Relaxed structures from a DFT study of a free-standing (010) film of 7 cation layers cut from polar orthorhombic (Pca21) Hf0.5Zr0.5O2; polar axis c, Hf and Zr in alternate planes, bare

They can include metastable forms, forms that only their symmetry keeps from distorting, and reference structures, such as a clean host or a free molecule. Many lattices were held, and may come from another functional. Learned potentials proposed many of the starting structures, and made any amorphous part.

A film (7 Hf, 28 O and 7 Zr atoms), relaxed in r2SCAN+rVV10:
42
Lattice="5.0614 0 0 -0.0189 5.2481 0 0 0 31.2" pbc="T T F"
O 2.982 0.82 7.007
O 0.46 1.744 6.994
Zr 3.904 2.28 7.96
Hf 1.377 0.325 8.059
O 2.61 3.941 8.843
O 0.099 3.954 8.827
O 0.009 1.339 9.441
O 2.526 1.31 9.451
Hf 1.321 2.86 10.273
Zr 3.843 5.025 10.287
O 3.186 3.282 11.248
O 0.667 4.565 11.264
O 3.247 0.652 12.036
O 0.72 1.953 12.016
Hf 1.377 0.196 12.987
Zr 3.905 2.456 12.984
O 2.611 4.028 13.94
O 0.109 3.875 13.965
O 2.625 1.401 14.345
O 0.123 1.237 14.372
Hf 1.371 2.792 15.331
Zr 3.874 5.075 15.32
O 3.207 3.31 16.264
O 0.597 4.506 16.392
O 3.157 0.769 16.997
O 0.701 1.964 17.046
Hf 1.453 0.137 17.98
Zr 3.904 2.442 18.04
O 2.71 4.008 18.78
O 0.02 0.937 19.194
O 0.039 3.588 19.492
O 2.554 1.321 19.551
Zr 3.778 4.918 20.441
Hf 1.091 2.27 20.655
O 2.393 3.693 21.342
O 4.677 1.212 21.627
O 4.781 3.943 22.247
O 2.037 1.35 22.39
Zr 3.312 2.769 23.155
Hf 0.68 0.191 23.272
O 2.078 4.091 24.005
O 4.539 1.458 24.206

A film (7 Hf, 28 O and 7 Zr atoms), relaxed in r2SCAN+rVV10:
42
Lattice="5.0614 0 0 -0.0189 5.2481 0 0 0 31.5" pbc="T T F"
O 4.899 3.5 6.983
O 2.352 0.967 7.225
Hf 1.046 4.771 7.93
Zr 3.68 2.242 8.105
O 4.959 0.801 8.899
O 2.512 3.843 8.988
O 5.006 3.451 9.501
O 2.652 1.322 9.863
Zr 3.895 5.034 10.558
Hf 1.453 2.758 10.655
O 0.701 4.636 11.54
O 3.139 3.411 11.628
O 0.616 1.906 12.246
O 3.244 0.692 12.354
Hf 1.395 0.171 13.278
Zr 3.895 2.454 13.303
O 0.127 3.868 14.261
O 2.618 4.038 14.273
O 0.135 1.242 14.662
O 2.625 1.414 14.659
Hf 1.379 2.796 15.646
Zr 3.889 5.086 15.628
O 3.22 3.317 16.58
O 0.605 4.515 16.698
O 3.164 0.774 17.304
O 0.705 1.969 17.359
Hf 1.461 0.141 18.289
Zr 3.909 2.447 18.354
O 2.713 4.014 19.094
O 0.028 0.937 19.506
O 0.041 3.589 19.806
O 2.562 1.326 19.859
Zr 3.784 4.923 20.754
Hf 1.099 2.272 20.964
O 2.396 3.698 21.653
O 4.683 1.219 21.938
O 4.781 3.951 22.561
O 2.043 1.354 22.701
Zr 3.314 2.777 23.467
Hf 0.682 0.199 23.584
O 2.079 4.098 24.316
O 4.542 1.466 24.517

A film (7 Hf, 28 O and 7 Zr atoms), relaxed in r2SCAN+rVV10:
42
Lattice="5.0614 0 0 -0.0189 5.2481 0 0 0 31.5" pbc="T T F"
O 2.424 4.378 7.001
O 4.961 1.61 7.185
Zr 3.67 3.055 7.866
Hf 1.225 0.364 8.133
O 2.463 1.841 8.889
O 0.027 4.03 8.969
O 2.46 4.474 9.532
O 0.175 1.315 9.811
Hf 1.385 2.877 10.528
Zr 3.994 5.173 10.646
O 3.226 3.168 11.479
O 0.599 4.437 11.64
O 3.156 0.667 12.272
O 0.714 1.908 12.3
Zr 3.932 2.486 13.247
Hf 1.37 0.193 13.294
O 2.634 4.034 14.217
O 0.122 3.863 14.286
O 2.641 1.404 14.617
O 0.127 1.227 14.666
Hf 1.389 2.782 15.624
Zr 3.882 5.078 15.619
O 3.207 3.315 16.561
O 0.601 4.501 16.696
O 3.156 0.777 17.289
O 0.701 1.959 17.332
Hf 1.457 0.137 18.277
Zr 3.914 2.448 18.333
O 2.724 4.015 19.076
O 0.028 0.948 19.488
O 2.563 1.327 19.846
O 0.055 3.6 19.783
Zr 3.791 4.927 20.735
Hf 1.104 2.28 20.948
O 2.404 3.704 21.636
O 4.69 1.222 21.92
O 4.792 3.954 22.54
O 2.049 1.361 22.684
Zr 3.323 2.781 23.449
Hf 0.691 0.203 23.566
O 2.088 4.103 24.298
O 4.551 1.47 24.499

A film (7 Hf, 28 O and 7 Zr atoms), relaxed in r2SCAN+rVV10:
42
Lattice="5.0614 0 0 -0.0189 5.2481 0 0 0 31" pbc="T T F"
O 4.564 0.817 7.015
O 2.023 1.828 7.002
Zr 3.688 2.312 7.949
Hf 1.156 0.372 8.043
O 4.995 3.878 8.824
O 2.446 4.096 8.823
O 0.001 1.377 9.424
O 2.518 1.353 9.425
Hf 1.231 2.9 10.255
Zr 3.747 5.071 10.266
O 3.102 3.327 11.212
O 0.583 4.608 11.233
O 3.145 0.69 12.022
O 0.626 1.996 11.998
Hf 1.273 0.237 12.966
Zr 3.796 2.493 12.958
O -0.002 3.92 13.915
O 2.51 4.057 13.918
O 0.008 1.294 14.339
O 2.521 1.435 14.341
Hf 1.259 2.853 15.287
Zr 3.78 5.123 15.299
O 3.117 3.331 16.258
O 0.589 4.6 16.271
O 3.117 0.717 17.032
O 0.591 1.984 17.006
Hf 1.256 0.235 17.986
Zr 3.776 2.493 18.004
O -0.012 3.948 18.944
O 2.489 4.036 18.899
O 0.007 1.312 19.366
O 2.495 1.362 19.392
Hf 1.284 2.892 20.311
Zr 3.808 5.107 20.3
O 3.231 3.133 21.066
O 0.639 4.626 21.323
O 0.497 2.057 22.079
O 3.224 5.235 22.29
Hf 1.51 0.62 23.026
Zr 4.118 3.359 22.953
O 2.77 2.187 23.755
O 0.355 4.609 23.998
